Relaxed structures: Fm-3m Al(110) on C2/c CaGa4O7(110)

8 cells of Al(110) on 2 of CaGa4O7(110), with [1-10] along [001]; the film is strained by +0.9% and −3.0% in the plane and +1.5% along its normal. The learned potential PET-MAD placed the film on the substrate, for up to three pairs of terminations. DFT then relaxed up to 6 Å on each side of the interface, with the rest of the substrate held and the rest of the film rigid, and the same atoms of each slab alone.

The interface (Al72Ca12Ga48O84), relaxed in r2SCAN+rVV10:
216
Lattice="5.6186 0 0 2.2536 15.601 0 0 0 48" pbc="T T F"
O 3.263 6.097 6.852
O 7.199 13.897 6.852
O 2.579 1.965 7.545
Ga 4.765 5.439 7.465
O 6.515 9.765 7.545
Ga 3.083 13.24 7.465
O 6.014 6.653 7.788
O 4.331 14.454 7.788
Ca 0.824 0.829 7.965
Ca 4.76 8.629 7.965
O 4.858 3.865 8.327
Ga 2.114 6.284 8.278
O 3.176 11.666 8.327
Ga 6.05 14.085 8.278
Ga 3.131 3.064 8.776
Ga 7.067 10.865 8.776
O 2.031 4.598 9.148
O 5.967 12.398 9.148
O 3.022 7.569 9.203
O 6.958 15.37 9.203
Ga 6.056 3.843 9.797
Ga 4.373 11.643 9.797
O 0.767 2.062 9.96
O 4.703 9.863 9.96
O 3.601 2.489 10.478
O 1.918 10.289 10.478
Ga 4.113 0.732 10.61
Ga 2.43 8.533 10.61
O 5.426 4.8 11.18
O 6.404 7.767 11.159
O 3.744 12.601 11.18
O 4.722 15.567 11.159
Ga 1.304 1.359 11.564
Ga 5.241 9.16 11.564
O 5.265 0.642 12.085
Ga 6.282 6.132 12.07
O 3.582 8.443 12.085
Ga 4.6 13.932 12.07
Ca 3.658 3.85 12.371
Ca 1.976 11.65 12.371
O 2.391 5.765 12.561
O 6.328 13.565 12.561
O 1.89 2.442 12.88
O 5.826 10.242 12.88
Ga 3.473 7.047 13.341
Ga 7.409 14.848 13.341
O 5.201 6.465 13.534
O 3.518 14.265 13.534
O 4.925 3.424 14.247
O 3.243 11.224 14.247
Ga 1.034 2.841 14.44
Ga 4.97 10.642 14.44
O 2.618 7.447 14.901
O 6.554 15.247 14.901
O 2.116 4.124 15.22
O 6.052 11.925 15.22
Ca 6.468 6.039 15.411
Ca 4.785 13.84 15.411
O 0.925 1.446 15.696
Ga 3.844 3.757 15.711
O 4.861 9.247 15.696
Ga 2.161 11.557 15.711
Ga 4.893 0.714 16.231
Ga 3.211 8.514 16.231
O 3.735 2.123 16.636
O 4.699 5.11 16.584
O 2.052 9.924 16.636
O 3.017 12.91 16.584
Ga 2.084 1.384 17.162
Ga 6.02 9.185 17.162
O 6.468 7.409 17.313
O 4.785 15.21 17.313
O 5.341 0.008 17.867
O 3.658 7.808 17.867
Ga 4.106 6.033 18.018
Ga 2.423 13.833 18.018
O 2.455 5.293 18.543
O 6.391 13.094 18.543
O 1.491 2.307 18.596
O 5.427 10.107 18.596
Ga 1.296 6.703 18.949
Ga 5.232 14.504 18.949
Ga 2.346 3.66 19.468
O 5.265 5.971 19.483
Ga 6.283 11.46 19.468
O 3.582 13.771 19.483
Ca 5.341 1.378 19.769
Ca 3.658 9.178 19.769
O 4.074 3.292 19.96
O 2.391 11.093 19.96
O 1.89 7.77 20.279
O 5.826 15.571 20.279
Ga 5.156 4.575 20.74
Ga 3.473 12.376 20.74
O 1.265 3.993 20.932
O 5.201 11.793 20.932
O 0.989 0.952 21.646
O 4.925 8.752 21.646
Ga 2.717 0.369 21.838
Ga 6.653 8.17 21.838
O 4.3 4.974 22.299
O 2.618 12.775 22.299
O 3.798 1.652 22.618
O 2.116 9.453 22.618
Ca 2.531 3.567 22.809
Ca 6.468 11.367 22.809
Ga 5.524 1.276 23.106
O 6.587 6.753 23.066
Ga 3.845 9.098 23.097
O 4.854 14.557 23.081
Ga 4.932 6.033 23.614
Ga 3.214 13.814 23.644
O 4.665 10.488 23.923
O 0.713 2.658 23.96
O 3.801 7.467 24.037
O 7.7 15.26 24.105
Ga 2.144 6.697 24.511
Ga 6.014 14.514 24.538
O 2.642 4.951 24.725
O 6.474 12.748 24.691
O 5.42 5.348 25.238
O 3.593 13.099 25.302
Ga 5.732 3.548 25.413
Ga 4.204 11.355 25.437
O 1.592 7.622 25.944
O 5.281 15.432 25.897
O 4.092 2.787 26.004
O 2.604 10.597 26.07
Ga 7.048 12.053 26.295
Ga 2.986 4.273 26.396
O 5.488 11.105 26.714
O 1.358 3.413 26.769
Ga 3.644 1.213 26.905
Ga 2.393 8.949 26.916
Ca 3.338 14.78 27.033
Ca 5.382 6.859 27.086
O 3.876 5.173 27.7
O 7.424 13.174 27.673
O 3.92 8.459 27.803
O 5.154 0.865 27.896
O 2.195 1.128 28.093
O 6.668 9.023 28.179
Ga 0.871 2.622 28.455
Ga 5.4 10.553 28.535
Al 4.073 4.857 29.449
Al 7.166 12.734 29.399
Al 4.007 8.536 29.632
Al 4.898 0.663 29.714
Al 2.173 0.68 29.872
Al 1.329 4.766 29.913
Al 1.319 8.586 29.898
Al 4.302 12.528 29.858
Al 3.275 2.769 31.089
Al 5.51 6.696 31.054
Al 2.762 10.579 31.08
Al 5.735 14.383 31.147
Al 0.437 2.605 31.201
Al 2.781 6.653 31.181
Al 2.879 14.447 31.161
Al 5.6 10.505 31.257
Al 1.615 4.646 32.628
Al 4.449 4.671 32.575
Al 4.223 8.591 32.643
Al 4.219 12.469 32.625
Al 7.043 12.454 32.617
Al 1.911 0.748 32.675
Al 4.688 0.744 32.657
Al 1.421 8.567 32.682
Al 3.153 2.728 34.045
Al 5.757 6.6 34.045
Al 5.964 2.712 34.069
Al 2.953 6.584 34.061
Al 2.832 10.522 34.05
Al 5.634 10.522 34.075
Al 2.757 14.398 34.073
Al 5.566 14.383 34.072
Al 1.792 0.758 35.518
Al 4.601 0.758 35.518
Al 1.653 4.658 35.518
Al 4.462 4.658 35.518
Al 1.514 8.558 35.518
Al 4.323 8.558 35.518
Al 4.184 12.458 35.518
Al 6.993 12.458 35.518
Al 3.128 2.706 36.968
Al 5.937 2.706 36.968
Al 2.989 6.606 36.968
Al 5.798 6.606 36.968
Al 2.85 10.507 36.968
Al 5.659 10.507 36.968
Al 2.711 14.407 36.968
Al 5.521 14.407 36.968
Al 1.794 0.758 38.363
Al 4.603 0.758 38.363
Al 1.655 4.658 38.363
Al 4.464 4.658 38.363
Al 1.516 8.558 38.363
Al 4.325 8.558 38.363
Al 4.186 12.458 38.363
Al 6.995 12.458 38.363
Al 3.128 2.708 39.834
Al 5.938 2.708 39.834
Al 2.989 6.608 39.834
Al 5.799 6.608 39.834
Al 2.85 10.508 39.834
Al 5.66 10.508 39.834
Al 2.711 14.408 39.834
Al 5.521 14.408 39.834
Al 1.795 0.759 41.187
Al 4.604 0.759 41.187
Al 1.656 4.659 41.187
Al 4.465 4.659 41.187
Al 1.517 8.559 41.187
Al 4.327 8.559 41.187
Al 4.188 12.459 41.187
Al 6.997 12.459 41.187

The strained slab of Fm-3m Al(110) alone (Al72), relaxed in r2SCAN+rVV10:
72
Lattice="5.6186 0 0 2.2536 15.601 0 0 0 25.6" pbc="T T F"
Al 1.799 0.718 7.101
Al 4.608 0.718 7.101
Al 1.66 4.618 7.101
Al 4.469 4.618 7.101
Al 1.521 8.518 7.101
Al 4.33 8.518 7.101
Al 4.191 12.418 7.101
Al 7.001 12.419 7.101
Al 3.134 2.668 8.468
Al 5.943 2.668 8.468
Al 2.995 6.568 8.468
Al 5.804 6.568 8.468
Al 2.856 10.469 8.468
Al 5.665 10.469 8.468
Al 2.717 14.369 8.468
Al 5.526 14.369 8.468
Al 1.798 0.718 9.915
Al 4.607 0.718 9.915
Al 1.659 4.618 9.915
Al 4.468 4.618 9.915
Al 1.52 8.518 9.914
Al 4.33 8.518 9.914
Al 4.191 12.419 9.915
Al 7 12.419 9.915
Al 3.133 2.668 11.333
Al 5.942 2.668 11.333
Al 2.994 6.568 11.333
Al 5.803 6.568 11.333
Al 2.855 10.469 11.333
Al 5.664 10.469 11.333
Al 2.716 14.369 11.333
Al 5.525 14.369 11.333
Al 1.797 0.718 12.794
Al 4.606 0.718 12.794
Al 1.658 4.619 12.794
Al 4.467 4.619 12.794
Al 1.519 8.519 12.794
Al 4.328 8.519 12.794
Al 4.189 12.419 12.794
Al 6.999 12.419 12.794
Al 3.133 2.667 14.244
Al 5.943 2.667 14.244
Al 2.994 6.567 14.244
Al 5.804 6.567 14.244
Al 2.856 10.467 14.244
Al 5.665 10.467 14.244
Al 2.717 14.367 14.244
Al 5.526 14.367 14.244
Al 1.799 0.718 15.639
Al 4.608 0.718 15.639
Al 1.66 4.619 15.639
Al 4.469 4.619 15.639
Al 1.521 8.519 15.639
Al 4.33 8.519 15.639
Al 4.191 12.419 15.639
Al 7.001 12.419 15.639
Al 3.134 2.668 17.11
Al 5.943 2.668 17.11
Al 2.995 6.568 17.11
Al 5.804 6.568 17.11
Al 2.856 10.469 17.11
Al 5.665 10.469 17.11
Al 2.717 14.369 17.11
Al 5.526 14.369 17.11
Al 1.8 0.719 18.463
Al 4.61 0.719 18.463
Al 1.661 4.62 18.463
Al 4.471 4.62 18.463
Al 1.523 8.52 18.463
Al 4.332 8.52 18.463
Al 4.193 12.42 18.463
Al 7.002 12.42 18.463
